Relaxed crystal structures

Cs2SnBr6 (Fm-3m), relaxed in HSEsol:
{"group": "Fm-3m", "cell": {"a": 10.826}, "sites": [["Cs", "8c", 0.25, 0.25, 0.25], ["Sn", "4a", 0, 0, 0], ["Br", "24e", 0.24, 0, 0]]}

K2SnBr6 (Fm-3m), relaxed in HSEsol:
{"group": "Fm-3m", "cell": {"a": 10.523}, "sites": [["K", "8c", 0.25, 0.25, 0.25], ["Sn", "4a", 0, 0, 0], ["Br", "24e", 0.2459, 0, 0]]}

Cs2TiBr6 (Fm-3m), relaxed in HSEsol:
{"group": "Fm-3m", "cell": {"a": 10.658}, "sites": [["Cs", "8c", 0.25, 0.25, 0.25], ["Ti", "4a", 0, 0, 0], ["Br", "24e", 0.2337, 0, 0]]}

In2ZrBr6 (Fm-3m), relaxed in HSEsol:
{"group": "Fm-3m", "cell": {"a": 10.406}, "sites": [["In", "8c", 0.25, 0.25, 0.25], ["Zr", "4a", 0, 0, 0], ["Br", "24e", 0.2495, 0, 0]]}

Cs2GeBr6 (Fm-3m), relaxed in HSEsol:
{"group": "Fm-3m", "cell": {"a": 10.677}, "sites": [["Cs", "8c", 0.25, 0.25, 0.25], ["Ge", "4a", 0, 0, 0], ["Br", "24e", 0.2312, 0, 0]]}

K2GeBr6 (Fm-3m), relaxed in HSEsol:
{"group": "Fm-3m", "cell": {"a": 10.302}, "sites": [["K", "8c", 0.25, 0.25, 0.25], ["Ge", "4a", 0, 0, 0], ["Br", "24e", 0.2387, 0, 0]]}

Rb2GeBr6 (Fm-3m), relaxed in HSEsol:
{"group": "Fm-3m", "cell": {"a": 10.448}, "sites": [["Rb", "8c", 0.25, 0.25, 0.25], ["Ge", "4a", 0, 0, 0], ["Br", "24e", 0.2358, 0, 0]]}

In2TiBr6 (Fm-3m), relaxed in HSEsol:
{"group": "Fm-3m", "cell": {"a": 10.166}, "sites": [["In", "8c", 0.25, 0.25, 0.25], ["Ti", "4a", 0, 0, 0], ["Br", "24e", 0.2434, 0, 0]]}

Cs2TeBr6 (Fm-3m), relaxed in HSEsol:
{"group": "Fm-3m", "cell": {"a": 10.896}, "sites": [["Cs", "8c", 0.25, 0.25, 0.25], ["Te", "4a", 0, 0, 0], ["Br", "24e", 0.2466, 0, 0]]}
